Relaxed surfaces of BaAuTiTaO6 (F-43m)

Miller indices refer to the conventional cell with roughly a = 8.0 Å. A slab's termination, or an adsorbate's site, needn't be the most stable one. Unless it was free, the lattice is the bulk crystal's, which may come from another functional.

A (211) slab (7 Au, 7 Ba, 42 O, 7 Ta and 7 Ti atoms), relaxed in r2SCAN with the first 26 atoms held:
70
Lattice="5.6299 0 0 0 13.7904 0 0 0 27.1831" pbc="T T F"
Ti 2.815 0 11.966
Ba 2.815 3.448 11.966
O 0 3.452 11.96
Ta 2.815 6.895 11.966
O 0 10.338 11.973
Au 2.815 10.343 11.966
O 1.413 1.144 12.776
O 4.217 1.144 12.776
O 1.402 8.049 12.782
O 4.228 8.049 12.782
Ta 0 2.298 13.592
Au 0 5.746 13.592
O 2.815 5.741 13.598
Ti 0 9.194 13.592
Ba 0 12.641 13.592
O 2.815 12.646 13.585
O 1.413 3.452 14.408
O 4.217 3.452 14.408
O 1.402 10.338 14.401
O 4.228 10.338 14.401
O 0 1.144 15.223
Au 2.815 1.149 15.217
Ti 2.815 4.597 15.217
O 0 8.049 15.21
Ba 2.815 8.044 15.217
Ta 2.815 11.492 15.217
O 3.038 1.448 7.43
O 2.85 8.537 7.467
Au 4.139 7.054 7.906
Ba 2.864 12.813 8.426
O 5.464 5.807 8.768
Ta 2.771 2.393 8.933
O 5.555 12.979 8.904
Ti 2.846 9.406 9.008
Au 0.22 1.188 9.147
O 1.03 3.142 9.3
O 1.382 10.499 9.266
O 4.312 10.492 9.267
O 4.01 3.654 9.479
Ti 5.549 4.747 10.177
O 2.948 1.077 10.266
Ta 0.001 11.637 10.333
Ba 0.057 8.075 10.382
O 2.808 8.227 10.425
O 1.476 5.768 11.028
O 1.456 12.625 11.141
O 4.264 5.825 11.171
O 4.168 12.559 11.195
O 1.359 5.647 16.043
O 4.14 5.734 16.027
O 1.504 12.78 16.023
O 4.233 12.639 16.059
Ba 0.028 3.421 16.749
O 2.782 3.282 16.8
Ta 0.049 6.839 16.92
O 2.66 10.4 16.877
Ti 0.013 13.508 16.924
O 1.577 7.802 17.672
O 4.527 8.371 17.734
O 4.306 0.945 17.975
Au 5.358 10.282 17.967
O 1.356 1 18.066
Ta 2.855 2.068 18.228
Ti 2.81 9.069 18.211
O 0.096 12.261 18.267
O 5.356 5.734 18.401
Ba 2.767 12.335 18.782
Au 4.129 4.447 19.307
O 2.607 9.958 19.644
O 2.903 2.928 19.876

A (110) slab (4 Au, 4 Ba, 24 O, 4 Ta and 4 Ti atoms), relaxed in r2SCAN with the first 16 atoms held:
40
Lattice="5.6299 0 0 0 7.9619 0 0 0 27.0713" pbc="T T F"
Ti 0 0 12.128
O 0 1.982 12.128
Au 2.815 1.99 12.128
Ta 0 3.981 12.128
O 0 5.98 12.128
Ba 2.815 5.971 12.128
O 1.402 0 13.53
O 4.228 0 13.53
O 1.413 3.981 13.541
O 4.217 3.981 13.541
Ta 2.815 0 14.943
Ba 0 1.99 14.943
O 2.815 1.999 14.943
Ti 2.815 3.981 14.943
Au 0 5.971 14.943
O 2.815 5.963 14.943
O 1.197 4.285 8.166
Au 5.586 5.931 8.154
O 4.386 7.59 8.204
O 2.761 1.871 8.911
Ba 5.625 2.052 9.12
Ta 2.974 0.02 9.418
Ti 2.54 4.183 9.356
O 2.753 5.973 9.478
O 1.292 0.031 10.584
O 4.347 3.929 10.626
O 1.537 3.849 10.829
O 4.105 0.175 10.865
O 4.34 4.156 16.206
O 1.278 7.83 16.242
O 4.098 7.91 16.445
O 1.523 4.012 16.487
O 0.062 1.992 17.593
Ti 0.275 0.202 17.715
Ta 5.471 4.001 17.653
Ba 2.82 6.033 17.952
O 0.054 5.852 18.16
O 1.618 0.304 18.906
Au 2.859 1.95 18.917
O 4.059 3.609 18.867

A (211) slab (7 Au, 7 Ba, 42 O, 7 Ta and 7 Ti atoms), relaxed in r2SCAN with the first 30 atoms held:
70
Lattice="5.6299 0 0 0 13.7904 0 0 0 27.9991" pbc="T T F"
Ta 2.815 2.298 11.966
O 0 5.741 11.973
Au 2.815 5.746 11.966
Ti 2.815 9.194 11.966
O 0 12.646 11.96
Ba 2.815 12.641 11.966
O 1.402 3.452 12.782
O 4.228 3.452 12.782
O 1.413 10.338 12.776
O 4.217 10.338 12.776
Au 0 1.149 13.592
O 2.815 1.144 13.598
Ti 0 4.597 13.592
Ba 0 8.044 13.592
O 2.815 8.049 13.585
Ta 0 11.492 13.592
O 1.402 5.741 14.401
O 4.228 5.741 14.401
O 1.413 12.646 14.408
O 4.217 12.646 14.408
Ti 2.815 0 15.217
Ba 2.815 3.448 15.217
O 0 3.452 15.21
Ta 2.815 6.895 15.217
O 0 10.338 15.223
Au 2.815 10.343 15.217
O 1.413 1.144 16.026
O 4.217 1.144 16.026
O 1.402 8.049 16.033
O 4.228 8.049 16.033
Au 2.815 4.181 6.723
O 1.641 10.729 7.667
O 3.988 10.729 7.667
Ba 2.815 8.362 8.269
O 0 8.005 8.675
Au 0 10.599 8.923
Ta 2.815 11.651 8.866
Ti 2.815 4.842 9.096
O 1.362 5.78 9.419
O 4.268 5.78 9.419
O 1.408 12.933 9.481
O 4.222 12.933 9.481
O 2.815 3.434 10.219
Ta 0 7.132 10.283
O 2.815 10.42 10.27
Ba 0 3.491 10.405
Ti 0 13.69 10.483
O 1.37 1.252 11.099
O 4.26 1.252 11.099
O 1.458 8.089 11.086
O 4.172 8.089 11.086
O 2.815 12.588 16.614
Ta 0 2.135 16.843
Ti 0 9.139 16.895
O 2.815 5.791 16.959
Ba 0 12.561 16.995
O 1.399 3.586 17.73
O 4.231 3.586 17.73
O 1.378 10.218 17.718
O 4.252 10.218 17.718
Au 0 5.797 18.054
Ti 2.815 4.505 18.178
O 0 7.758 18.377
O 0 1.308 18.459
Ba 2.815 8.077 18.666
Ta 2.815 11.258 18.684
Au 2.815 0.451 18.929
O 1.538 12.704 19.171
O 4.092 12.704 19.171
O 2.815 10.143 20.077

A (210) slab (6 Au, 6 Ba, 36 O, 6 Ta and 6 Ti atoms), relaxed in r2SCAN with the first 30 atoms held:
60
Lattice="7.9619 0 0 -3.9809 8.9016 0 0 0 27.3831" pbc="T T F"
Ti 0 1.78 11.468
O 1.982 1.78 11.468
Ta 3.981 1.78 11.468
O 5.98 1.78 11.468
O 0 6.235 11.461
O 3.981 6.228 11.475
O 0 3.553 12.354
O 3.981 3.568 12.362
Ba -1.99 8.011 12.358
Au 1.99 8.011 12.358
O 0 0.894 13.241
O -1.999 5.341 13.248
Ta 0 5.341 13.248
O 1.999 5.341 13.248
Ti 3.981 5.341 13.248
O 3.981 0.887 13.256
Au 1.99 2.67 14.138
Ba 5.971 2.67 14.138
O 0 7.129 14.142
O 3.981 7.114 14.135
Ta 0 0 15.029
O 1.999 0 15.029
Ti 3.981 0 15.029
O 5.963 0 15.029
O 0 4.447 15.036
O 3.981 4.454 15.021
O 0 1.788 15.922
O 3.981 1.773 15.915
Au -1.99 6.231 15.919
Ba 1.99 6.231 15.919
O -3.479 8.422 8.202
Au 2.087 0.886 8.713
Ba 6.247 0.945 8.748
O 4.462 5.313 8.941
O 1.851 6.962 9.251
Au -1.83 4.123 9.42
O 3.646 2.067 9.545
Ta 4.351 7.085 9.592
O -1.721 7.16 9.733
O -0.254 2.83 9.814
Ti 0.187 7.202 9.979
Ba 2.127 4.31 10.221
O 0.28 8.789 10.734
O 3.904 8.862 10.704
Ti 0.075 3.566 16.602
O 6.005 3.731 16.71
O 4.184 7.873 16.755
O 1.941 3.439 16.884
Ta 4.113 3.568 16.924
O -0.113 7.843 16.939
Ba 2.111 0.98 17.834
O 3.714 5.333 17.845
O 0.051 4.971 17.924
O 4.287 2.428 18.43
Ta -0.446 6.704 18.446
Ti 4.05 7.11 18.429
Au 5.685 0.963 18.768
O -2.182 7.276 19.07
O 3.093 8.428 19.062
O 0.67 7.159 19.701
